Relaxed structures from a DFT study of an adlayer of SiH3 on Ru/Si-terminated CsCl-type RuSi(110)

They can include metastable forms and reference structures, such as a clean host or a free molecule. Learned potentials proposed many of the starting structures, and made any amorphous part.

A slab (H21Ru32Si39), relaxed in rev-vdW-DF2 with the first 32 atoms held:
92
Lattice="10.1525 0 0 -3.3842 9.5719 0 0 0 22.5" pbc="T T F"
Ru 0.846 1.196 6
Si 3.384 1.196 6
Ru 5.922 1.196 6
Si 8.46 1.196 6
Si 0 3.59 6
Ru 2.538 3.59 6
Si 5.076 3.59 6
Ru 7.614 3.59 6
Ru -0.846 5.982 6
Si 1.692 5.982 6
Ru 4.23 5.982 6
Si 6.768 5.982 6
Si -1.692 8.375 6
Ru 0.846 8.375 6
Si 3.384 8.375 6
Ru 5.922 8.375 6
Si 0 0 8.072
Ru 2.538 0 8.072
Si 5.076 0 8.072
Ru 7.614 0 8.072
Ru -0.846 2.393 8.072
Si 1.692 2.393 8.072
Ru 4.23 2.393 8.072
Si 6.768 2.393 8.072
Si -1.692 4.786 8.072
Ru 0.846 4.786 8.072
Si 3.384 4.786 8.072
Ru 5.922 4.786 8.072
Ru -2.538 7.179 8.072
Si 0 7.179 8.072
Ru 2.538 7.179 8.072
Si 5.076 7.179 8.072
Si 3.419 1.228 10.131
Ru 5.935 1.205 10.128
Si -0.029 3.557 10.148
Ru 2.526 3.589 10.137
Si 1.686 5.954 10.121
Si -1.692 8.394 10.115
Ru 0.845 8.39 10.126
Ru 5.931 8.362 10.132
Ru 0.86 1.182 10.154
Si 8.432 1.177 10.172
Si 5.107 3.613 10.165
Ru 7.604 3.626 10.182
Ru -0.845 5.997 10.158
Ru 4.248 5.964 10.18
Si 6.763 6.001 10.188
Si 3.367 8.331 10.153
Si 1.747 2.369 12.143
Si -0.036 7.243 12.129
Si 10.014 0.03 12.152
Si 6.777 2.329 12.223
Ru 9.247 2.333 12.238
Ru 4.324 2.477 12.202
Si -1.682 4.863 12.222
Ru 2.4 7.034 12.211
Si 5.075 7.191 12.223
Ru 4.148 9.445 12.218
Si 1.753 9.49 12.182
Ru 2.699 0.116 12.32
Ru 0.782 4.649 12.307
Si 3.361 4.724 12.295
Ru -2.468 7.379 12.261
Ru 6.002 4.906 12.419
H 4.406 2.5 13.948
H 9.197 2.292 13.986
H 2.471 7.133 13.961
H 7.542 7.33 14.001
H 3.261 4.707 14.103
Si 0.343 3.32 14.248
Si 1.243 6.027 14.233
Si 3.752 1.003 14.275
Si -1.834 8.819 14.257
H -1.527 5.059 14.449
Si 4.711 5.119 14.49
Si 7.197 4.606 14.572
Si 4.278 9.301 14.685
H 1.423 2.445 14.793
H 0.489 0.105 14.864
H 4.915 0.301 14.897
H 0.141 6.82 14.859
H 7.211 3.257 15.21
H 4.508 6.423 15.178
H 5.456 8.53 15.204
H 3.12 8.609 15.338
H 7.764 1.072 15.352
H 2.946 1.48 15.443
H 1.986 5.461 15.413
H -1.072 8.286 15.433
H -0.253 3.904 15.494
H 4.839 4.016 15.505
H 6.743 5.604 15.62

A slab (H21Ru32Si39), relaxed in rev-vdW-DF2 with the first 32 atoms held:
92
Lattice="10.1525 0 0 -3.3842 9.5719 0 0 0 22.5" pbc="T T F"
Ru 0.846 1.196 6
Si 3.384 1.196 6
Ru 5.922 1.196 6
Si 8.46 1.196 6
Si 0 3.59 6
Ru 2.538 3.59 6
Si 5.076 3.59 6
Ru 7.614 3.59 6
Ru -0.846 5.982 6
Si 1.692 5.982 6
Ru 4.23 5.982 6
Si 6.768 5.982 6
Si -1.692 8.375 6
Ru 0.846 8.375 6
Si 3.384 8.375 6
Ru 5.922 8.375 6
Si 0 0 8.072
Ru 2.538 0 8.072
Si 5.076 0 8.072
Ru 7.614 0 8.072
Ru -0.846 2.393 8.072
Si 1.692 2.393 8.072
Ru 4.23 2.393 8.072
Si 6.768 2.393 8.072
Si -1.692 4.786 8.072
Ru 0.846 4.786 8.072
Si 3.384 4.786 8.072
Ru 5.922 4.786 8.072
Ru -2.538 7.179 8.072
Si 0 7.179 8.072
Ru 2.538 7.179 8.072
Si 5.076 7.179 8.072
Ru 0.885 1.18 10.142
Si 3.415 1.224 10.14
Ru 5.923 1.208 10.121
Ru 2.546 3.58 10.143
Si 1.692 5.968 10.139
Ru 4.184 5.972 10.071
Si -1.697 8.376 10.133
Ru 0.857 8.376 10.139
Ru 5.942 8.399 10.06
Si 8.435 1.174 10.167
Si -0.017 3.557 10.151
Ru 7.623 3.626 10.182
Si 5.124 3.655 10.197
Ru -0.844 5.975 10.174
Si 6.728 6.05 10.242
Si 3.415 8.31 10.176
Si 1.739 2.353 12.141
Si -0.051 7.203 12.14
Si 6.612 9.551 12.131
Si 6.785 2.33 12.182
Ru 9.299 2.31 12.209
Ru 4.324 2.455 12.237
Si 3.446 4.805 12.167
Si 1.752 9.536 12.164
Ru 4.172 9.463 12.205
Ru 2.695 0.086 12.315
Ru 0.844 4.655 12.296
Ru 5.84 5.021 12.252
Ru 2.459 7.069 12.274
Ru -2.532 7.383 12.262
Si -1.657 4.805 12.372
Si 4.905 7.197 13.195
H 9.278 2.224 13.956
H 4.345 2.61 13.96
H 5.807 4.832 13.984
H -2.564 7.264 13.99
H 2.303 7.402 13.956
Si 3.688 1.053 14.266
Si 0.247 3.407 14.253
Si 1.529 5.886 14.262
Si -1.781 8.74 14.264
Si 7.377 4.689 14.392
Si 7.419 0.386 14.598
H 4.79 0.304 14.935
H 6.731 1.669 14.951
H 1.263 2.612 15.005
H -2.843 9.527 14.959
H 0.505 6.524 15.144
H 7.199 3.436 15.175
H 2.508 5.226 15.185
H 8.746 0.493 15.289
H -0.574 4.092 15.314
H 7.539 5.842 15.318
H 2.855 1.554 15.402
H -0.948 8.147 15.361
H 3.257 8.935 15.355
Si 4.862 6.85 15.622
H 5.104 5.397 15.899
H 3.567 7.139 16.301
H 5.933 7.629 16.321

A slab (H21Ru32Si39), relaxed in rev-vdW-DF2 with the first 32 atoms held:
92
Lattice="10.1525 0 0 -3.3842 9.5719 0 0 0 22.5" pbc="T T F"
Ru 0.846 1.196 6
Si 3.384 1.196 6
Ru 5.922 1.196 6
Si 8.46 1.196 6
Si 0 3.59 6
Ru 2.538 3.59 6
Si 5.076 3.59 6
Ru 7.614 3.59 6
Ru -0.846 5.982 6
Si 1.692 5.982 6
Ru 4.23 5.982 6
Si 6.768 5.982 6
Si -1.692 8.375 6
Ru 0.846 8.375 6
Si 3.384 8.375 6
Ru 5.922 8.375 6
Si 0 0 8.072
Ru 2.538 0 8.072
Si 5.076 0 8.072
Ru 7.614 0 8.072
Ru -0.846 2.393 8.072
Si 1.692 2.393 8.072
Ru 4.23 2.393 8.072
Si 6.768 2.393 8.072
Si -1.692 4.786 8.072
Ru 0.846 4.786 8.072
Si 3.384 4.786 8.072
Ru 5.922 4.786 8.072
Ru -2.538 7.179 8.072
Si 0 7.179 8.072
Ru 2.538 7.179 8.072
Si 5.076 7.179 8.072
Ru 0.876 1.237 10.099
Si 3.378 1.216 10.139
Ru 2.565 3.592 10.083
Ru 7.645 3.573 10.139
Ru 4.247 5.965 10.108
Ru 0.821 8.392 10.125
Ru 5.884 8.379 10.072
Ru 5.898 1.222 10.157
Si 8.519 1.167 10.198
Si 0.026 3.612 10.205
Si 5.079 3.634 10.162
Si 1.687 5.941 10.172
Si 6.771 6.03 10.163
Si -1.746 8.45 10.201
Si 3.389 8.362 10.166
Ru -0.807 5.964 10.257
Si 6.78 2.372 12.137
Si 1.612 2.522 12.147
Si 5.073 7.16 12.132
Si 1.68 9.559 12.148
Ru 5.977 4.79 12.223
Si 8.307 4.792 12.195
Ru 2.562 7.173 12.178
Si 0.01 7.348 12.212
Ru 7.527 7.34 12.208
Ru 4.185 9.571 12.243
Ru 2.592 0.082 12.266
Ru -0.777 2.319 12.304
Ru 4.128 2.569 12.307
Si 2.854 4.728 12.282
Si 10.13 0.024 13.074
Ru 0.325 5.098 13.056
H 8.714 2.179 13.845
H 5.851 5.064 13.918
H 7.434 7.285 13.904
H 7.515 0.023 13.988
H -0.775 9.471 13.972
Si 5.262 3.483 14.238
Si 3.393 1.4 14.271
Si -1.322 6.446 14.336
Si 3.249 8.159 14.261
Si -0.419 3.376 14.554
H 6.388 2.724 14.877
H 2.368 2.051 15.125
H 4.257 7.464 15.122
H 4.375 0.808 15.23
H -0.733 7.562 15.151
H 2.325 8.856 15.2
Si 1.328 5.375 15.287
H 7.997 5.653 15.292
H 0.551 2.604 15.38
H 4.489 4.014 15.405
H 8.584 3.654 15.461
H 2.565 4.573 15.516
Si 6.656 9.438 15.459
H 1.669 6.802 15.58
H 6.417 8.015 15.86
H 8.909 0.695 15.995
H 1.155 0.285 16.133
H 0.404 5.012 16.429

A slab (H24Ru32Si40), relaxed in rev-vdW-DF2 with the first 32 atoms held:
96
Lattice="10.1525 0 0 -3.3842 9.5719 0 0 0 22.5" pbc="T T F"
Ru 0.846 1.196 6
Si 3.384 1.196 6
Ru 5.922 1.196 6
Si 8.46 1.196 6
Si 0 3.59 6
Ru 2.538 3.59 6
Si 5.076 3.59 6
Ru 7.614 3.59 6
Ru -0.846 5.982 6
Si 1.692 5.982 6
Ru 4.23 5.982 6
Si 6.768 5.982 6
Si -1.692 8.375 6
Ru 0.846 8.375 6
Si 3.384 8.375 6
Ru 5.922 8.375 6
Si 0 0 8.072
Ru 2.538 0 8.072
Si 5.076 0 8.072
Ru 7.614 0 8.072
Ru -0.846 2.393 8.072
Si 1.692 2.393 8.072
Ru 4.23 2.393 8.072
Si 6.768 2.393 8.072
Si -1.692 4.786 8.072
Ru 0.846 4.786 8.072
Si 3.384 4.786 8.072
Ru 5.922 4.786 8.072
Ru -2.538 7.179 8.072
Si 0 7.179 8.072
Ru 2.538 7.179 8.072
Si 5.076 7.179 8.072
Si 3.379 1.197 10.137
Ru 5.945 1.172 10.143
Si 8.446 1.181 10.148
Si -0.007 3.589 10.134
Ru 2.561 3.565 10.143
Si 5.063 3.577 10.145
Ru -0.824 5.958 10.143
Si 1.678 5.967 10.148
Si 6.763 5.983 10.137
Si -1.705 8.363 10.145
Si 3.377 8.375 10.134
Ru 5.945 8.35 10.143
Ru 0.817 1.215 10.191
Ru 7.587 3.609 10.191
Ru 4.201 6.001 10.191
Ru 0.818 8.395 10.191
Si 5.065 0.001 12.234
Si 10.128 0.035 12.153
Ru 4.278 2.327 12.211
Si 1.684 2.394 12.231
Si 6.744 2.429 12.15
Ru 0.885 4.707 12.209
Si 3.359 4.821 12.153
Si 8.45 4.787 12.234
Ru -2.49 7.113 12.21
Si -0.024 7.215 12.15
Si 5.068 7.18 12.231
Ru 4.269 9.493 12.209
Ru 2.406 0.038 12.454
Ru 9.164 2.417 12.454
Ru 5.79 4.824 12.454
Ru 2.394 7.203 12.454
H 4.645 1.944 13.815
H 1.252 4.326 13.814
H -2.125 6.731 13.815
H 4.634 9.114 13.814
Si 8.182 1.19 14.31
Si 4.808 3.594 14.311
Si 1.414 5.974 14.311
Si -1.961 8.38 14.311
H 5.306 0.134 14.65
H -1.463 4.921 14.649
Si 2.436 1.13 14.702
H 1.93 2.538 14.651
Si -0.958 3.512 14.702
Si 5.819 5.917 14.702
H 5.315 7.325 14.65
Si 2.425 8.297 14.701
H 6.869 1.522 14.919
H 3.496 3.924 14.923
H 0.1 6.305 14.921
H 6.879 8.711 14.923
H 9.025 0.669 15.429
H 3.731 1.141 15.441
H 5.654 3.074 15.428
H 0.337 3.524 15.441
H 2.257 5.455 15.429
H 7.115 5.927 15.44
H -1.116 7.86 15.427
H 3.72 8.306 15.441
H 1.474 0.591 15.744
H 8.232 2.975 15.744
H 4.857 5.379 15.744
H 1.463 7.76 15.743

A slab (H24Ru32Si40), relaxed in rev-vdW-DF2 with the first 32 atoms held:
96
Lattice="10.1525 0 0 -3.3842 9.5719 0 0 0 22.5" pbc="T T F"
Ru 0.846 1.196 6
Si 3.384 1.196 6
Ru 5.922 1.196 6
Si 8.46 1.196 6
Si 0 3.59 6
Ru 2.538 3.59 6
Si 5.076 3.59 6
Ru 7.614 3.59 6
Ru -0.846 5.982 6
Si 1.692 5.982 6
Ru 4.23 5.982 6
Si 6.768 5.982 6
Si -1.692 8.375 6
Ru 0.846 8.375 6
Si 3.384 8.375 6
Ru 5.922 8.375 6
Si 0 0 8.072
Ru 2.538 0 8.072
Si 5.076 0 8.072
Ru 7.614 0 8.072
Ru -0.846 2.393 8.072
Si 1.692 2.393 8.072
Ru 4.23 2.393 8.072
Si 6.768 2.393 8.072
Si -1.692 4.786 8.072
Ru 0.846 4.786 8.072
Si 3.384 4.786 8.072
Ru 5.922 4.786 8.072
Ru -2.538 7.179 8.072
Si 0 7.179 8.072
Ru 2.538 7.179 8.072
Si 5.076 7.179 8.072
Si -0.02 3.576 10.103
Ru 2.544 3.559 10.142
Si 5.085 3.619 10.135
Ru 7.642 3.566 10.12
Ru -0.843 5.974 10.135
Ru 4.154 5.993 10.087
Si 6.751 6.057 10.136
Si -1.699 8.385 10.145
Ru 5.967 8.384 10.07
Ru 0.823 1.21 10.194
Si 3.403 1.216 10.188
Ru 5.944 1.159 10.158
Si 8.436 1.151 10.174
Si 1.673 5.962 10.172
Si 3.402 8.33 10.159
Ru 0.827 8.393 10.225
Si 6.745 2.505 12.117
Si 3.436 4.861 12.123
Ru 5.926 4.873 12.108
Si 6.725 9.537 12.149
Si 1.683 2.395 12.19
Ru 4.328 2.472 12.23
Ru 0.779 4.641 12.197
Si 8.424 4.788 12.217
Si -0.048 7.184 12.153
Ru 4.283 9.287 12.23
Si 5.094 0.045 12.309
Ru -2.466 7.217 12.258
Ru 9.096 2.307 12.443
Ru 2.485 0.149 12.472
Ru 2.386 7.07 12.474
Si 5.035 6.995 13.161
H 1.307 4.168 13.727
H -2.384 6.785 13.893
H 4.437 9.055 13.874
H 4.504 2.426 13.952
Si 5.216 3.928 14.194
Si 8.11 1.124 14.297
Si 1.345 5.828 14.281
Si -1.909 8.444 14.303
H 5.193 0.146 14.365
Si 2.228 8.281 14.631
Si 2.565 1.229 14.741
Si -1.017 3.438 14.687
H -1.651 4.799 14.69
H 2.161 2.673 14.757
H 6.777 1.451 14.871
H 0.053 6.196 14.922
H 6.975 8.92 14.9
H 4.081 4.501 14.976
H 6.146 3.394 15.229
H 8.943 0.588 15.41
H 3.89 1.139 15.425
H 0.297 3.509 15.385
H 2.192 5.318 15.403
H -1.093 7.897 15.426
H 3.482 8.447 15.424
Si 5.271 6.86 15.576
H 8.273 2.78 15.75
H 6.438 5.923 15.749
H 1.202 7.918 15.675
H 1.612 0.7 15.793
H 4.112 6.269 16.309
H 5.61 8.113 16.315

A slab (H27Ru32Si41), relaxed in rev-vdW-DF2 with the first 32 atoms held:
100
Lattice="10.1525 0 0 -3.3842 9.5719 0 0 0 22.5" pbc="T T F"
Ru 0.846 1.196 6
Si 3.384 1.196 6
Ru 5.922 1.196 6
Si 8.46 1.196 6
Si 0 3.59 6
Ru 2.538 3.59 6
Si 5.076 3.59 6
Ru 7.614 3.59 6
Ru -0.846 5.982 6
Si 1.692 5.982 6
Ru 4.23 5.982 6
Si 6.768 5.982 6
Si -1.692 8.375 6
Ru 0.846 8.375 6
Si 3.384 8.375 6
Ru 5.922 8.375 6
Si 0 0 8.072
Ru 2.538 0 8.072
Si 5.076 0 8.072
Ru 7.614 0 8.072
Ru -0.846 2.393 8.072
Si 1.692 2.393 8.072
Ru 4.23 2.393 8.072
Si 6.768 2.393 8.072
Si -1.692 4.786 8.072
Ru 0.846 4.786 8.072
Si 3.384 4.786 8.072
Ru 5.922 4.786 8.072
Ru -2.538 7.179 8.072
Si 0 7.179 8.072
Ru 2.538 7.179 8.072
Si 5.076 7.179 8.072
Ru 4.215 5.947 10.014
Ru 5.93 8.384 9.969
Ru 0.869 1.204 10.089
Si 3.356 1.197 10.102
Si -0.008 3.553 10.128
Ru 2.501 3.603 10.092
Si 5.122 3.622 10.119
Si 1.722 5.981 10.109
Si 8.481 1.124 10.218
Ru 5.957 1.171 10.205
Ru 7.633 3.625 10.173
Si 6.726 6.053 10.245
Ru 0.777 8.398 10.238
Si 3.465 8.362 10.195
Ru -0.833 6 10.255
Si -1.779 8.393 10.318
Si 1.632 2.356 12.08
Ru 4.179 2.477 12.117
Si 3.435 4.845 12.108
Ru 2.663 7.08 12.128
Si 4.797 0.151 12.176
Ru 9.324 2.315 12.229
Si -1.512 4.65 12.182
Ru 5.782 4.885 12.199
Si 0.185 6.979 12.252
Ru 7.171 7.526 12.343
Ru 4.572 9.356 12.279
Ru 0.994 4.629 12.39
Ru 2.342 0.159 12.496
Si 6.693 2.35 12.545
Si 4.902 7.024 13.212
Si -0.034 0.185 13.365
H 4.221 3.016 13.721
H 8.797 2.444 13.811
Si 7.428 5.683 13.792
H 2.386 7.271 13.778
Si 2.808 8.937 13.763
H 7.835 0.15 13.896
H 5.954 4.717 13.893
H 7.377 7.497 13.985
Si 3.37 1.624 14.212
H -1.171 9.46 14.162
Si -0.008 3.474 14.279
Si -0.36 7.943 14.256
Si 1.876 5.11 14.643
H 3.359 4.918 14.717
Si 6.585 2.48 14.985
H 4.312 0.903 15.109
H 0.581 2.413 15.127
H 2.506 2.434 15.1
H 0.787 8.449 15.059
H -0.847 4.303 15.182
H 1.421 6.418 15.198
H 2.767 8.868 15.238
H 7.575 5.592 15.259
H -1.234 7.298 15.269
H 5.304 3.108 15.459
H 7.66 3.372 15.503
Si 4.714 7.035 15.642
H 6.796 1.209 15.748
Si 0.223 0.206 15.771
H 1.459 4.221 15.804
H 4.88 8.43 16.137
H 1.533 0.823 16.169
H 3.401 6.627 16.214
H 5.74 6.172 16.301
H 7.142 8.375 16.267
H 9.29 0.891 16.535

A slab (H27Ru32Si41), relaxed in rev-vdW-DF2 with the first 32 atoms held:
100
Lattice="10.1525 0 0 -3.3842 9.5719 0 0 0 22.5" pbc="T T F"
Ru 0.846 1.196 6
Si 3.384 1.196 6
Ru 5.922 1.196 6
Si 8.46 1.196 6
Si 0 3.59 6
Ru 2.538 3.59 6
Si 5.076 3.59 6
Ru 7.614 3.59 6
Ru -0.846 5.982 6
Si 1.692 5.982 6
Ru 4.23 5.982 6
Si 6.768 5.982 6
Si -1.692 8.375 6
Ru 0.846 8.375 6
Si 3.384 8.375 6
Ru 5.922 8.375 6
Si 0 0 8.072
Ru 2.538 0 8.072
Si 5.076 0 8.072
Ru 7.614 0 8.072
Ru -0.846 2.393 8.072
Si 1.692 2.393 8.072
Ru 4.23 2.393 8.072
Si 6.768 2.393 8.072
Si -1.692 4.786 8.072
Ru 0.846 4.786 8.072
Si 3.384 4.786 8.072
Ru 5.922 4.786 8.072
Ru -2.538 7.179 8.072
Si 0 7.179 8.072
Ru 2.538 7.179 8.072
Si 5.076 7.179 8.072
Ru 4.215 5.947 10.013
Ru 5.93 8.383 9.969
Ru 0.868 1.203 10.089
Si 3.356 1.196 10.102
Si -0.008 3.553 10.128
Ru 2.5 3.603 10.091
Si 5.121 3.622 10.119
Si 1.721 5.981 10.109
Si 8.481 1.122 10.219
Ru 5.959 1.173 10.207
Ru 7.633 3.625 10.174
Si 6.725 6.052 10.245
Ru 0.778 8.399 10.239
Si 3.465 8.362 10.196
Ru -0.833 6 10.257
Si -1.779 8.392 10.319
Si 1.631 2.355 12.08
Ru 4.176 2.477 12.117
Si 3.434 4.844 12.107
Ru 2.663 7.078 12.128
Si 4.798 0.151 12.178
Ru 9.324 2.313 12.23
Si -1.512 4.649 12.182
Ru 5.78 4.884 12.198
Si 0.185 6.979 12.253
Ru 7.171 7.524 12.342
Ru 4.573 9.352 12.28
Ru 0.993 4.628 12.391
Ru 2.343 0.157 12.496
Si 6.691 2.355 12.541
Si 4.901 7.023 13.213
Si -0.033 0.183 13.364
H 4.222 3.014 13.722
H 8.803 2.435 13.813
Si 7.426 5.681 13.792
H 2.384 7.27 13.777
Si 2.81 8.934 13.763
H 7.832 0.153 13.894
H 5.951 4.718 13.893
H 7.38 7.495 13.984
Si 3.368 1.624 14.213
H -1.174 9.456 14.162
Si -0.011 3.475 14.28
Si -0.359 7.942 14.257
Si 1.873 5.11 14.645
H 3.356 4.915 14.721
Si 6.584 2.48 14.979
H 4.308 0.904 15.112
H 0.577 2.415 15.13
H 2.501 2.435 15.098
H 0.786 8.449 15.061
H -0.849 4.306 15.18
H 1.419 6.419 15.198
H 2.769 8.864 15.238
H 7.572 5.591 15.259
H -1.234 7.298 15.269
H 5.306 3.111 15.454
H 7.663 3.367 15.498
Si 4.711 7.032 15.644
H 6.792 1.208 15.74
Si 0.221 0.206 15.77
H 1.452 4.224 15.807
H 4.881 8.425 16.141
H 1.531 0.823 16.168
H 3.397 6.627 16.214
H 5.734 6.164 16.302
H 7.141 8.375 16.265
H 9.285 0.891 16.532

A slab (H30Ru32Si42), relaxed in rev-vdW-DF2 with the first 32 atoms held:
104
Lattice="10.1525 0 0 -3.3842 9.5719 0 0 0 22.5" pbc="T T F"
Ru 0.846 1.196 6
Si 3.384 1.196 6
Ru 5.922 1.196 6
Si 8.46 1.196 6
Si 0 3.59 6
Ru 2.538 3.59 6
Si 5.076 3.59 6
Ru 7.614 3.59 6
Ru -0.846 5.982 6
Si 1.692 5.982 6
Ru 4.23 5.982 6
Si 6.768 5.982 6
Si -1.692 8.375 6
Ru 0.846 8.375 6
Si 3.384 8.375 6
Ru 5.922 8.375 6
Si 0 0 8.072
Ru 2.538 0 8.072
Si 5.076 0 8.072
Ru 7.614 0 8.072
Ru -0.846 2.393 8.072
Si 1.692 2.393 8.072
Ru 4.23 2.393 8.072
Si 6.768 2.393 8.072
Si -1.692 4.786 8.072
Ru 0.846 4.786 8.072
Si 3.384 4.786 8.072
Ru 5.922 4.786 8.072
Ru -2.538 7.179 8.072
Si 0 7.179 8.072
Ru 2.538 7.179 8.072
Si 5.076 7.179 8.072
Ru 0.859 1.188 10.114
Ru 7.631 3.578 10.112
Ru -0.858 5.993 10.15
Ru 4.243 5.973 10.117
Ru 0.868 8.364 10.116
Si 3.372 1.19 10.189
Ru 5.914 1.204 10.157
Si 8.466 1.194 10.19
Si 0.022 3.617 10.169
Ru 2.527 3.6 10.152
Si 5.06 3.58 10.185
Si 1.703 5.986 10.187
Si 6.754 5.974 10.185
Si -1.708 8.368 10.18
Si 3.41 8.404 10.183
Ru 5.91 8.386 10.152
Si 0.012 0.013 12.227
Ru -0.78 2.416 12.173
Si 1.685 2.381 12.231
Si 6.807 2.418 12.202
Ru 5.929 4.724 12.195
Si 3.393 4.796 12.235
Si 8.443 4.753 12.197
Si 0.037 7.207 12.193
Ru 2.607 7.196 12.188
Si 5.068 7.163 12.236
Ru -0.843 9.51 12.191
Si 1.681 9.537 12.208
Ru 7.612 0.069 12.309
Ru 4.164 2.38 12.282
Ru 0.827 4.858 12.292
Ru 7.55 7.166 12.272
H 4.926 1.839 13.629
H -1.824 6.621 13.604
Si -0.737 2.306 14.505
Si 2.606 7.104 14.532
Si 3.407 2.861 14.579
Si 6.313 4.411 14.598
Si 6.771 7.628 14.552
Si -0.485 9.205 14.593
Si 7.277 0.216 14.746
H 1.93 2.652 14.727
Si 0.474 4.996 14.675
H 5.291 7.404 14.672
H 3.612 4.291 14.943
H 6.931 9.059 14.953
H 5.96 3.064 15.14
H 7.729 4.585 15.054
H -0.849 7.859 15.136
H 0.92 9.383 15.072
H 6.096 1.037 15.189
H 8.086 2.076 15.218
H 1.266 6.877 15.211
H 0.2 1.455 15.289
H -0.415 3.647 15.267
H -0.633 5.786 15.298
H 2.878 8.472 15.252
H 2.087 0.576 15.423
H 5.516 5.356 15.439
H 3.54 6.283 15.358
H 7.38 6.823 15.646
H 4.016 2.053 15.675
H 1.444 4.677 15.77
Si 4.795 9.336 16.916
H 5.334 7.952 17.087
H 9.212 0.748 17.354
H 0.843 8.011 17.587
H -1.018 6.456 17.811
H 3.593 9.474 17.802
H -1.415 8.857 17.937
Si -0.46 7.761 18.269
H -0.242 7.718 19.742
